Relaxed structures from a DFT study of interstitial H near the interface of HfO2/SiO2 on Si0.5Ge0.5(001) strained to Si

They can include metastable forms and reference structures, such as a clean host or a free molecule. Learned potentials proposed many of the starting structures, and made any amorphous part.

A periodic cell (Ge40H5Hf33O130Si82, charge -1), relaxed in r2SCAN:
290
Lattice="10.8885 0 0 0 10.8885 0 1.0953 -0.3708 38.3968" pbc="T T T"
O 2.849 2.748 0.048
O 8.313 8.13 0.081
Si 9.463 9.277 0.14
Si 4.035 3.865 0.181
Si 1.971 7.053 0.244
Si 4.04 9.438 0.23
Si 1.594 1.741 0.297
Si 7.488 1.814 0.436
Si 9.125 3.624 0.446
Si 7.213 6.971 0.361
Si 0.209 8.115 1.439
Si 2.841 0.093 1.503
Ge 5.606 8.235 1.54
Si 8.488 0.052 1.574
Si 5.655 2.76 1.555
Si 3.031 5.498 1.587
Ge 0.076 2.807 1.696
Si 8.315 5.416 1.69
Si 4.264 1.385 2.914
Si 9.772 6.799 2.938
Ge 1.549 9.518 2.889
Ge 7.026 9.612 2.945
Ge 1.561 4.207 2.987
Ge 4.324 6.848 3.036
Ge 9.757 1.323 3.118
Ge 6.938 4.097 3.075
Si 5.597 0.034 4.346
Si 2.928 2.753 4.305
Si 8.397 8.18 4.293
Si 8.368 2.743 4.424
Si 0.181 5.503 4.411
Si 2.932 8.232 4.36
Ge 0.27 -0.042 4.454
Ge 5.646 5.496 4.501
Ge 1.63 1.419 5.803
Ge 6.992 1.365 5.761
Ge 4.203 4.097 5.799
Si 9.737 4.107 5.788
Ge 1.584 6.855 5.761
Ge 7.083 6.887 5.823
Ge 9.689 9.509 5.788
Si 4.287 9.562 5.773
Si 2.972 0.033 7.188
Si 8.37 0.034 7.167
Ge 5.635 2.749 7.181
Si 11.077 2.746 7.18
Si 2.917 5.512 7.191
Si 8.415 5.463 7.192
Si 5.635 8.211 7.184
Ge 11.09 8.175 7.211
Ge 4.291 1.394 8.626
Si 9.718 1.376 8.555
Ge 1.573 4.125 8.567
Ge 7.021 4.127 8.592
Si 4.296 6.829 8.57
Ge 9.719 6.816 8.642
Ge 1.591 9.573 8.593
Ge 7.04 9.556 8.579
Si 11.031 0.003 9.948
Ge 5.699 0.04 10.031
Si 8.369 2.712 9.955
Si 2.974 2.828 9.98
Si 5.622 5.472 9.979
Si 2.975 8.191 9.96
Si 8.381 8.214 10.02
Ge 11.104 5.453 10.053
Ge 1.584 1.383 11.214
Si 4.329 4.139 11.431
Ge 9.648 4.077 11.395
Ge 6.995 6.828 11.375
Ge 1.626 6.873 11.408
Ge 4.326 9.528 11.403
Si 9.715 9.56 11.42
Ge 7.064 1.411 11.484
Si 2.95 0.1 12.634
Ge 11.093 2.657 12.676
Si 3.015 5.54 12.805
Si 8.319 5.478 12.794
Si 11.093 8.214 12.776
Si 8.369 -0.035 12.886
Si 5.652 2.771 12.859
Ge 5.698 8.187 12.904
Ge 1.599 4.092 13.984
Ge 1.645 9.625 14.034
Si 4.279 1.329 14.132
Si 9.73 6.832 14.108
Ge 9.791 1.298 14.208
Ge 6.976 4.152 14.303
Ge 4.235 6.901 14.38
Ge 7.075 9.541 14.458
Si 2.679 2.529 15.348
Si 10.945 5.248 15.299
Si 8.747 3.001 15.412
Si 0.572 0.211 15.508
Si 3.303 8.825 15.529
Si 5.1 10.464 15.496
Si 5.86 5.799 15.676
Si 8.315 7.832 15.718
O 1.592 1.429 15.877
O 9.854 4.133 15.868
O 7.098 6.798 16.034
H 0.811 5.899 16.39
O 8.234 2.204 16.732
O 3.138 3.304 16.695
H 5.34 0.067 16.884
O 11.256 10.319 16.932
O 2.552 8.752 17.007
O 5.155 5.519 17.11
O 9.055 8.031 17.165
Si 1.344 9.416 17.895
O 6.504 3.563 18.029
Si 7.907 2.781 18.215
Si 2.65 3.355 18.248
H 8.532 10.347 18.224
O 10.187 5.905 18.266
O 1.133 3.96 18.353
Si 5.365 4.639 18.454
Si 9.888 7.477 18.461
O 11.298 8.264 18.521
O 9.274 3.524 18.676
O 2.719 1.873 18.858
O 3.875 4.182 18.927
Si 10.575 4.478 18.944
O 1.996 10.279 19.087
O 7.538 1.58 19.201
Si 8.021 0.062 19.458
O 6.03 5.398 19.692
O 9.054 7.687 19.846
Si 2.105 0.802 19.896
O 6.735 10.101 19.974
O 0.608 1.339 20.238
O 9.229 0.17 20.535
O 10.729 4.654 20.526
O 2.962 0.67 21.243
Si 6.415 4.951 21.213
Si 10.37 0.973 21.327
O 7.842 4.209 21.365
Si 9.175 7.843 21.466
O 5.261 3.941 21.814
Hf 6.276 9.602 21.789
O 10.369 8.754 21.893
O 3.513 5.877 21.992
O 6.389 6.321 22.006
Hf 9.689 4.386 22.14
O 9.958 2.321 22.189
O 7.783 8.358 22.175
O 9.268 6.439 22.314
O 1.878 7.911 22.273
O 4.527 8.419 22.393
O 7.46 0.04 22.592
O 10.963 0.183 22.61
O 2.826 3.244 22.575
Si 3.934 4.42 22.594
Si 3.308 7.344 22.645
O 5.007 -0.121 23.047
Hf 3.226 1.089 23.179
Hf 0.758 9.184 23.346
O 11.252 4.785 23.472
Hf 7.501 6.629 23.633
O 2.555 10.046 23.714
O 1.525 1.817 24.028
Hf 6.554 0.91 24.085
O 4.911 2.185 24.127
Hf 10.401 1.521 24.23
O 3.801 4.706 24.234
O 8.826 4.874 24.286
O 6.437 4.996 24.267
O 8.35 2.105 24.359
O 3.399 7.298 24.354
Hf 1.826 3.831 24.495
O 5.939 7.643 24.537
Hf 4.434 9.274 24.486
O 11.496 7.8 24.859
Hf 10.39 6.029 25.044
O 8.763 7.463 25.111
O 10.586 10.636 25.074
O 6.203 10.176 25.268
Hf 7.506 3.665 25.421
Hf 5.045 5.981 25.379
O 3.717 0.419 25.478
O 10.953 3.059 25.588
O 1.349 5.498 25.791
O 6.608 1.683 26.072
Hf 4.531 2.28 26.181
O 2.672 3.028 26.245
Hf 2.126 7.341 26.297
O 5.575 4.066 26.396
O 3.673 8.808 26.362
O 6.707 6.269 26.739
O 9.763 5.989 26.938
O 3.714 6.078 26.862
O 8.563 9.785 26.893
Hf 8.283 7.586 27.084
Hf 10.487 10.445 27.101
Hf 6.786 -0.224 27.182
O 1.418 0.79 27.218
O 1.226 9.121 27.173
Hf 2.995 10.5 27.241
O 7.987 3.77 27.333
O 9.892 1.468 27.413
Hf 0.89 2.73 27.463
O 4.683 0.864 27.777
O 6.447 8.814 27.923
Hf 6.48 4.904 28.297
O 1.871 6.901 28.384
O 9.941 7.94 28.354
O 10.379 3.913 28.569
O 7.274 1.081 28.656
O 2.211 3.797 28.655
Hf 8.859 2.501 28.759
Hf 3.311 5.498 28.818
O 4.866 3.615 28.851
O 8.011 6.156 28.94
Hf 9.934 5.864 29.075
O 5.173 6.373 29.214
O 2.74 9.692 29.19
O 10.597 10.335 29.223
Hf 11.687 8.521 29.292
Hf 5.574 1.842 29.6
O 0.918 1.865 29.727
Hf 5.736 8.314 29.742
O 7.267 3.449 29.8
O 5.36 10.446 30.054
O 3.7 1.475 30.298
Hf 2.356 2.976 30.527
O 11.033 6.958 30.463
O 9.277 1.886 30.663
O 2.861 5.141 30.72
O 7.354 8.206 30.729
Hf 10.886 0.488 30.928
Hf 3.532 10.321 30.865
O 9.52 4.651 31.103
O 4.353 8.433 31.241
O 0.952 9.359 31.222
O 5.848 2.467 31.632
Hf 7.922 3.231 31.76
O 1.922 0.835 31.988
O 1.058 3.683 32.001
Si 10.574 4.491 32.3
Si 7.696 8.407 32.29
O 3.508 3.4 32.403
O 7.069 4.921 32.444
Hf 11.154 7.865 32.456
O 9.875 0.061 32.631
O 2.374 7.213 32.628
O 9.158 7.853 32.562
O 7.442 9.952 32.677
Hf 2.498 5.185 32.789
Si 4.813 2.603 32.881
O 7.817 1.703 33.019
O 11.222 5.809 32.961
O 6.49 7.59 33.116
O 3.225 9.837 33.072
Si 8.408 0.234 33.277
O 4.23 1.146 33.31
O 4.717 5.94 33.299
Hf 4.05 7.947 33.297
Si 2.737 0.468 33.36
O 9.775 3.57 33.417
Si 6.365 5.937 33.445
O 5.425 3.335 34.211
O 11.202 8.706 34.27
O 1.915 0.76 34.689
O 2.424 5.187 34.765
O 8.268 0.051 34.908
O 7.18 5.842 34.864
Si 9.986 3.429 35.069
O 3.416 7.61 35.172
O 11.507 2.874 35.437
O 8.792 2.509 35.622
O 9.646 4.911 35.608
O 9.261 7.466 35.601
O 3.481 2.544 35.71
Si 5.109 2.8 35.727
Si 10.765 8.132 35.697
Si 1.955 1.948 35.794
Si 8.494 6.053 35.802
Si 2.44 6.443 35.774
Si 7.806 1.24 35.895
O 6.194 1.571 35.868
O 11.824 6.974 36.094
O 10.825 9.221 36.945
O 5.454 3.8 36.978
O 2.876 5.875 37.245
O 1.871 1.251 37.261
O 7.896 5.962 37.316
O 8.134 0.777 37.404
H 5.742 9.616 37.386
H 10.711 3.683 37.522
O 4.017 7.945 38.218

A periodic cell (Ge40H5Hf33O130Si82, charge -1), relaxed in r2SCAN:
290
Lattice="10.8885 0 0 0 10.8885 0 1.0953 -0.3708 38.3968" pbc="T T T"
O 2.84 2.75 0
O 8.301 8.127 0.042
Si 9.455 9.269 0.138
Si 4.029 3.86 0.166
Si 1.963 7.048 0.243
Si 4.027 9.431 0.219
Si 1.591 1.738 0.271
Si 7.206 6.966 0.344
Si 7.478 1.804 0.428
Si 9.11 3.613 0.431
Si 0.194 8.102 1.433
Si 2.827 0.088 1.486
Si 5.638 2.746 1.54
Ge 5.592 8.222 1.525
Si 8.469 0.04 1.568
Si 3.018 5.486 1.579
Ge 0.064 2.794 1.671
Si 8.301 5.408 1.674
Si 4.242 1.378 2.904
Si 9.751 6.788 2.932
Ge 1.532 9.514 2.873
Ge 7.004 9.6 2.937
Ge 1.54 4.194 2.975
Ge 4.307 6.841 3.027
Ge 9.74 1.318 3.103
Ge 6.919 4.089 3.057
Si 5.571 0.023 4.338
Si 2.901 2.739 4.298
Si 2.908 8.225 4.348
Si 8.371 8.167 4.288
Si 8.344 2.734 4.411
Si 0.157 5.49 4.404
Ge 0.248 10.836 4.437
Ge 5.623 5.482 4.488
Ge 1.598 1.404 5.794
Ge 6.963 1.359 5.752
Ge 4.175 4.088 5.786
Si 9.705 4.098 5.783
Ge 1.555 6.85 5.751
Ge 7.052 6.874 5.816
Ge 9.666 9.503 5.773
Si 4.256 9.553 5.767
Si 2.933 0.018 7.185
Si 8.346 0.025 7.151
Ge 5.599 2.739 7.175
Si 11.04 2.729 7.171
Si 8.376 5.45 7.19
Si 2.888 5.504 7.177
Si 5.599 8.197 7.178
Ge 11.053 8.164 7.205
Ge 1.538 4.116 8.543
Ge 4.245 1.388 8.617
Si 9.676 1.368 8.555
Ge 6.975 4.118 8.596
Si 4.258 6.815 8.57
Ge 9.674 6.811 8.638
Ge 7.018 9.542 8.553
Ge 1.552 9.556 8.596
Si 10.983 -0.013 9.945
Ge 5.672 0.026 9.989
Si 8.319 2.704 9.962
Si 2.929 2.831 9.972
Ge 11.065 5.438 10.025
Si 5.578 5.463 9.993
Si 2.928 8.162 9.967
Si 8.327 8.2 10.026
Ge 1.53 1.388 11.195
Si 4.271 4.139 11.448
Ge 9.603 4.09 11.382
Ge 1.571 6.829 11.413
Ge 6.942 6.818 11.407
Ge 4.32 9.507 11.359
Si 9.662 9.546 11.422
Ge 6.993 1.395 11.473
Si 2.952 0.098 12.545
Ge 11.021 2.656 12.658
Si 8.294 5.48 12.821
Si 11.042 8.183 12.762
Si 8.292 -0.046 12.875
Si 5.589 2.759 12.865
Si 2.949 5.516 12.853
Ge 5.621 8.173 12.935
Ge 1.643 9.625 13.886
Ge 1.525 4.038 14.02
Si 4.202 1.309 14.116
Ge 9.697 1.315 14.174
Si 9.69 6.842 14.167
Ge 6.932 4.134 14.304
Ge 4.113 6.94 14.44
Ge 7.015 9.534 14.473
Si 0.448 0.087 15.333
Si 10.885 5.22 15.333
Si 2.544 2.403 15.369
Si 8.682 2.979 15.475
Si 5.035 10.47 15.49
Si 5.789 5.789 15.634
Si 3.159 8.928 15.588
Si 8.247 7.838 15.783
O 1.473 1.272 15.885
O 9.784 4.122 15.929
O 7.012 6.795 16.017
H 0.759 5.85 16.431
O 10.989 9.879 16.448
O 3.044 3.182 16.707
O 8.201 2.2 16.828
H 5.292 0.117 16.858
O 2.407 9.035 17.024
O 5.126 5.401 17.07
O 8.864 7.988 17.295
Si 1.086 9.703 17.938
O 6.528 3.556 18.22
H 11.276 0.093 18.291
Si 7.916 2.73 18.33
Si 2.626 3.265 18.272
O 1.12 3.912 18.406
O 10.167 5.939 18.357
Si 5.335 4.616 18.455
Si 9.835 7.529 18.526
O 11.174 8.39 18.571
O 9.276 3.501 18.803
O 2.752 1.792 18.89
O 3.86 4.121 18.931
Si 10.579 4.491 18.972
O 7.52 1.53 19.316
O 2.186 10.079 19.257
O 5.938 5.541 19.646
Si 2.221 0.652 19.911
O 9.018 7.701 19.971
O 6.775 10.081 20.321
O 0.77 1.29 20.368
Si 7.638 0.558 20.587
O 10.784 4.698 20.558
O 9.241 0.291 20.743
Si 6.419 5.169 21.147
O 3.138 0.627 21.261
Si 10.496 1.035 21.409
O 7.872 4.524 21.419
Si 9.242 7.969 21.551
Hf 6.06 8.802 21.615
O 5.332 4.132 21.802
O 6.414 6.646 21.849
O 10.401 8.935 21.939
O 7.184 1.196 21.997
O 3.323 5.761 22.012
Hf 9.768 4.452 22.155
O 10.096 2.409 22.267
O 4.216 8.239 22.27
O 9.372 6.564 22.423
O 7.896 8.545 22.388
O 2.882 3.159 22.548
O 1.605 7.69 22.494
Si 3.939 4.365 22.553
O 11.068 0.256 22.716
Si 3.07 7.185 22.715
O 5.491 10.256 22.912
Hf 3.204 1.047 23.152
O 11.334 4.818 23.489
Hf 0.742 9.225 23.459
O 2.635 9.956 23.639
Hf 7.625 6.625 23.659
Hf 6.641 0.845 23.869
O 4.971 1.96 23.927
O 1.619 1.815 24.085
O 3.889 4.601 24.211
O 6.513 5 24.169
Hf 10.477 1.532 24.306
O 8.902 4.858 24.298
O 8.453 1.985 24.361
O 3.391 7.198 24.395
O 5.933 7.601 24.401
Hf 4.498 9.18 24.441
Hf 1.885 3.826 24.513
O 11.504 7.825 25.002
Hf 10.473 6.03 25.065
O 8.768 7.445 25.124
O 10.675 10.593 25.093
O 6.263 10.147 25.235
Hf 5.088 5.923 25.332
O 3.764 0.351 25.401
Hf 7.553 3.606 25.356
O 11.038 3.08 25.609
O 1.42 5.482 25.812
O 6.63 1.666 25.898
Hf 4.594 2.201 26.061
O 2.763 3.006 26.243
O 5.639 4.012 26.288
Hf 2.2 7.318 26.341
O 3.759 8.775 26.356
O 6.743 6.271 26.677
O 3.803 6.025 26.854
O 9.828 5.993 26.946
O 8.641 9.763 26.868
Hf 6.86 -0.243 27.093
Hf 8.34 7.581 27.114
Hf 10.563 10.411 27.128
O 1.496 0.771 27.194
O 1.326 9.117 27.208
Hf 3.067 10.473 27.227
O 8.043 3.755 27.253
O 9.965 1.446 27.376
Hf 0.982 2.712 27.488
O 4.736 0.889 27.697
O 6.524 8.818 27.895
Hf 6.552 4.91 28.235
O 1.984 6.9 28.41
O 10.021 7.946 28.352
O 7.309 1.128 28.539
O 10.435 3.91 28.543
Hf 8.92 2.493 28.713
O 2.28 3.79 28.657
O 4.943 3.667 28.803
Hf 3.419 5.471 28.827
O 8.069 6.167 28.892
Hf 10 5.854 29.079
O 5.264 6.386 29.192
O 2.819 9.714 29.197
O 10.661 10.33 29.221
Hf 0.88 8.509 29.312
Hf 5.637 1.874 29.542
O 0.964 1.865 29.689
O 7.338 3.462 29.744
Hf 5.799 8.327 29.72
O 5.448 10.485 30.008
O 3.766 1.504 30.235
Hf 2.397 2.969 30.532
O 11.106 6.939 30.452
O 9.32 1.88 30.614
O 2.941 5.116 30.717
O 7.418 8.202 30.696
Hf 10.939 0.489 30.921
Hf 3.639 10.36 30.852
O 9.572 4.665 31.069
O 4.435 8.465 31.222
O 0.972 9.359 31.225
O 5.886 2.505 31.577
Hf 7.967 3.241 31.726
O 1.986 0.854 31.938
O 1.091 3.688 31.984
Si 10.611 4.501 32.284
Si 7.745 8.401 32.264
O 3.535 3.38 32.404
O 7.109 4.927 32.402
O 9.205 7.841 32.533
Hf 11.199 7.867 32.469
O 9.915 0.085 32.611
O 2.424 7.213 32.594
O 7.494 9.948 32.637
Si 4.866 2.603 32.849
Hf 2.544 5.183 32.786
O 7.839 1.701 32.959
O 11.265 5.811 32.954
O 3.255 9.838 33.036
O 6.533 7.588 33.082
Si 8.44 0.241 33.248
O 4.298 1.122 33.229
Si 2.787 0.475 33.324
O 4.757 5.942 33.268
Hf 4.089 7.95 33.285
O 9.79 3.578 33.38
Si 6.406 5.935 33.415
O 5.468 3.329 34.181
O 11.224 8.721 34.262
O 1.953 0.774 34.637
O 2.469 5.193 34.749
O 7.213 5.837 34.83
O 8.286 0.06 34.872
Si 10.006 3.43 35.042
O 3.449 7.609 35.145
O 11.531 2.876 35.386
O 8.806 2.509 35.574
O 9.671 4.914 35.572
O 9.285 7.465 35.567
O 3.507 2.544 35.652
Si 5.134 2.802 35.706
Si 10.783 8.138 35.692
O 6.213 1.568 35.834
Si 1.98 1.953 35.76
Si 8.519 6.053 35.785
Si 2.47 6.447 35.766
Si 7.826 1.241 35.875
O 11.85 6.977 36.052
O 10.838 9.215 36.939
O 5.466 3.798 36.956
O 1.886 1.25 37.216
O 2.888 5.873 37.23
O 7.91 5.957 37.286
O 8.155 0.777 37.375
H 5.725 9.605 37.368
H 10.677 3.656 37.493
O 3.999 7.942 38.2

A periodic cell (Ge40H5Hf33O130Si82, charge -1), relaxed in r2SCAN:
290
Lattice="10.8885 0 0 0 10.8885 0 1.0953 -0.3708 38.3968" pbc="T T T"
O 2.868 2.736 0.005
O 8.334 8.112 0.051
Si 9.48 9.264 0.139
Si 4.052 3.854 0.164
Si 1.991 7.046 0.241
Si 4.061 9.426 0.225
Si 1.614 1.731 0.276
Si 7.505 1.8 0.428
Si 9.142 3.608 0.435
Si 7.231 6.96 0.351
Si 0.227 8.103 1.434
Si 2.857 0.081 1.491
Si 5.67 2.746 1.541
Ge 5.626 8.22 1.536
Si 8.501 0.037 1.57
Si 3.049 5.483 1.577
Ge 0.096 2.792 1.681
Si 8.334 5.402 1.678
Si 4.282 1.371 2.904
Si 9.79 6.782 2.932
Ge 1.569 9.505 2.883
Ge 7.044 9.595 2.944
Ge 1.58 4.19 2.981
Ge 4.344 6.831 3.03
Ge 9.777 1.309 3.11
Ge 6.957 4.08 3.064
Si 5.613 0.02 4.343
Si 2.949 2.736 4.3
Si 8.416 8.163 4.291
Si 8.386 2.727 4.419
Si 0.2 5.488 4.408
Si 2.951 8.215 4.356
Ge 0.288 10.83 4.448
Ge 5.665 5.477 4.495
Ge 1.653 1.398 5.796
Ge 7.009 1.351 5.762
Ge 4.224 4.08 5.796
Si 9.755 4.09 5.787
Ge 1.602 6.84 5.762
Ge 7.102 6.868 5.819
Si 4.305 9.545 5.771
Ge 9.707 9.494 5.787
Si 2.991 0.014 7.191
Si 8.389 0.018 7.169
Si 0.212 2.723 7.172
Ge 5.653 2.734 7.188
Si 8.433 5.447 7.194
Si 2.936 5.492 7.19
Ge 0.219 8.162 7.215
Si 5.653 8.192 7.181
Ge 4.305 1.377 8.633
Si 9.745 1.359 8.554
Ge 1.595 4.096 8.563
Ge 7.043 4.11 8.601
Si 4.316 6.808 8.569
Ge 9.737 6.801 8.647
Ge 7.058 9.536 8.577
Ge 1.607 9.559 8.602
Ge 5.723 0.024 10.028
Si 11.047 -0.01 9.964
Si 8.409 2.703 9.957
Si 2.985 2.805 9.996
Ge 11.123 5.423 10.042
Si 5.64 5.455 9.988
Si 2.99 8.164 9.959
Si 8.395 8.198 10.029
Ge 1.582 1.377 11.247
Si 4.349 4.117 11.443
Ge 9.677 4.069 11.416
Ge 1.646 6.825 11.401
Ge 7.015 6.806 11.39
Ge 4.338 9.512 11.388
Si 9.732 9.539 11.435
Ge 7.11 1.389 11.468
Si 2.963 0.071 12.63
Ge 11.108 2.666 12.733
Si 5.71 2.749 12.837
Si 3.024 5.506 12.827
Si 8.348 5.468 12.822
Si 11.099 8.15 12.759
Si 8.394 -0.04 12.908
Ge 5.705 8.178 12.894
Ge 1.645 9.555 13.989
Si 4.337 1.31 14.077
Ge 1.631 4.075 14.066
Si 9.748 6.821 14.161
Ge 9.786 1.309 14.261
Ge 7.013 4.122 14.316
Ge 4.259 6.887 14.374
Ge 7.069 9.531 14.453
Si 0.596 0.159 15.443
Si 2.787 2.481 15.353
Si 10.958 5.236 15.371
Si 8.747 2.992 15.522
Si 3.292 8.798 15.523
Si 5.089 10.449 15.483
O 1.76 1.254 15.645
Si 5.891 5.78 15.657
Si 8.305 7.863 15.75
O 9.862 4.127 15.947
O 7.121 6.784 16.047
H 0.792 5.91 16.467
O 3.273 3.138 16.733
H 5.328 0.063 16.866
O 8.2 2.254 16.864
O 11.259 10.326 16.892
O 2.516 8.715 16.994
O 5.165 5.458 17.054
O 8.962 8.172 17.23
H 1.376 2.211 17.751
Si 1.337 9.445 17.873
Si 2.449 3.163 18.234
O 6.466 3.583 18.23
O 10.011 6.014 18.31
Si 7.876 2.808 18.36
Si 5.21 4.617 18.441
O 1.154 4.285 18.493
Si 9.81 7.598 18.509
O 11.244 8.353 18.567
O 9.246 3.578 18.82
O 3.722 4.22 18.841
Si 10.544 4.613 18.973
O 2.06 10.339 19.005
O 7.508 1.581 19.334
O 3.007 1.989 19.317
O 5.851 5.551 19.634
Si 2.182 0.784 19.942
O 9.005 7.831 19.939
O 0.649 1.276 20.264
O 6.683 10.118 20.309
Si 7.57 0.584 20.585
O 10.657 4.856 20.571
O 9.166 0.272 20.761
Si 6.335 5.187 21.125
O 2.904 0.413 21.35
Si 10.432 1.042 21.382
O 7.787 4.545 21.429
Si 9.181 8.012 21.544
Hf 5.989 8.824 21.608
O 5.264 4.146 21.8
O 6.352 6.67 21.833
O 7.115 1.209 22.001
O 3.229 5.75 22.02
O 10.349 8.958 21.95
Hf 9.684 4.47 22.145
O 10.047 2.425 22.228
O 4.152 8.234 22.264
O 9.291 6.596 22.395
O 7.829 8.583 22.368
O 2.829 3.12 22.544
Si 3.863 4.35 22.533
O 1.548 7.709 22.495
O 11.037 0.283 22.691
Si 3.006 7.182 22.716
O 5.404 10.271 22.915
Hf 3.139 1.015 23.189
O 11.27 4.814 23.489
Hf 0.684 9.238 23.472
Hf 7.561 6.627 23.639
O 2.575 9.927 23.715
Hf 6.581 0.85 23.871
O 4.916 1.964 23.935
O 1.569 1.806 24.112
O 3.826 4.592 24.198
O 6.456 5.001 24.161
Hf 10.42 1.545 24.282
O 8.4 2.003 24.345
O 8.842 4.877 24.286
O 3.335 7.192 24.397
O 5.875 7.597 24.398
Hf 1.827 3.827 24.509
Hf 4.451 9.169 24.453
O 11.446 7.829 25.005
Hf 10.419 6.033 25.058
O 8.709 7.449 25.11
O 10.608 10.609 25.077
O 6.22 10.143 25.232
Hf 7.503 3.615 25.347
Hf 5.029 5.913 25.319
O 3.721 0.358 25.405
O 10.98 3.081 25.606
O 1.367 5.484 25.808
O 6.586 1.667 25.897
Hf 4.546 2.208 26.063
O 2.713 3.012 26.243
O 5.59 4.014 26.283
Hf 2.151 7.319 26.336
O 3.719 8.772 26.367
O 6.693 6.269 26.671
O 3.753 6.021 26.85
O 9.772 5.993 26.938
O 8.598 9.767 26.864
Hf 6.815 -0.241 27.09
Hf 8.29 7.582 27.1
Hf 10.518 10.418 27.119
O 1.452 0.773 27.188
O 7.994 3.755 27.248
O 1.279 9.121 27.201
Hf 3.022 10.474 27.228
O 9.925 1.449 27.381
Hf 0.937 2.715 27.482
O 4.692 0.889 27.698
O 6.488 8.815 27.891
Hf 6.507 4.913 28.229
O 9.976 7.943 28.346
O 1.938 6.903 28.406
O 7.269 1.128 28.536
O 10.391 3.914 28.54
Hf 8.876 2.497 28.71
O 2.236 3.795 28.657
O 4.902 3.662 28.799
Hf 3.373 5.476 28.823
O 8.021 6.167 28.891
Hf 9.953 5.858 29.072
O 5.221 6.386 29.188
O 2.773 9.716 29.195
O 10.619 10.33 29.214
Hf 11.722 8.511 29.305
Hf 5.601 1.874 29.538
O 0.933 1.864 29.69
O 7.298 3.465 29.745
Hf 5.772 8.323 29.718
O 5.411 10.476 30
O 3.733 1.499 30.239
O 11.063 6.94 30.449
Hf 2.368 2.968 30.528
O 9.283 1.879 30.609
O 2.912 5.114 30.718
O 7.389 8.203 30.701
Hf 3.603 10.352 30.848
Hf 10.905 0.489 30.914
O 9.541 4.659 31.075
O 4.405 8.459 31.219
O 0.936 9.358 31.219
O 5.859 2.497 31.577
Hf 7.936 3.238 31.724
O 1.955 0.849 31.943
O 1.066 3.684 31.983
Si 10.585 4.495 32.285
Si 7.719 8.404 32.267
O 3.511 3.378 32.407
O 7.089 4.925 32.412
O 9.18 7.846 32.54
Hf 11.173 7.863 32.465
O 9.89 0.087 32.61
O 2.4 7.207 32.593
O 7.467 9.951 32.642
Si 4.841 2.597 32.849
Hf 2.518 5.179 32.786
O 7.815 1.703 32.966
O 11.241 5.807 32.952
O 3.229 9.832 33.034
O 6.511 7.589 33.088
O 4.271 1.117 33.232
Si 8.417 0.243 33.25
Si 2.761 0.469 33.324
O 4.739 5.939 33.276
Hf 4.067 7.945 33.28
O 9.778 3.571 33.388
Si 6.388 5.935 33.424
O 5.454 3.318 34.181
O 11.215 8.712 34.262
O 1.941 0.768 34.647
O 2.451 5.191 34.751
O 7.202 5.84 34.838
O 8.275 0.058 34.875
Si 10 3.425 35.047
O 3.432 7.611 35.145
O 11.524 2.87 35.396
O 8.802 2.505 35.586
O 9.664 4.909 35.579
O 9.279 7.463 35.576
O 3.502 2.541 35.661
Si 5.13 2.796 35.707
Si 10.779 8.132 35.694
O 6.21 1.563 35.844
Si 1.975 1.948 35.768
Si 8.512 6.051 35.789
Si 2.461 6.445 35.767
Si 7.822 1.236 35.882
O 11.842 6.97 36.063
O 10.844 9.214 36.938
O 5.472 3.796 36.953
O 1.895 1.247 37.228
O 2.895 5.876 37.23
O 7.914 5.955 37.297
O 8.161 0.772 37.382
H 5.763 9.601 37.378
H 10.716 3.654 37.5
O 4.04 7.932 38.201
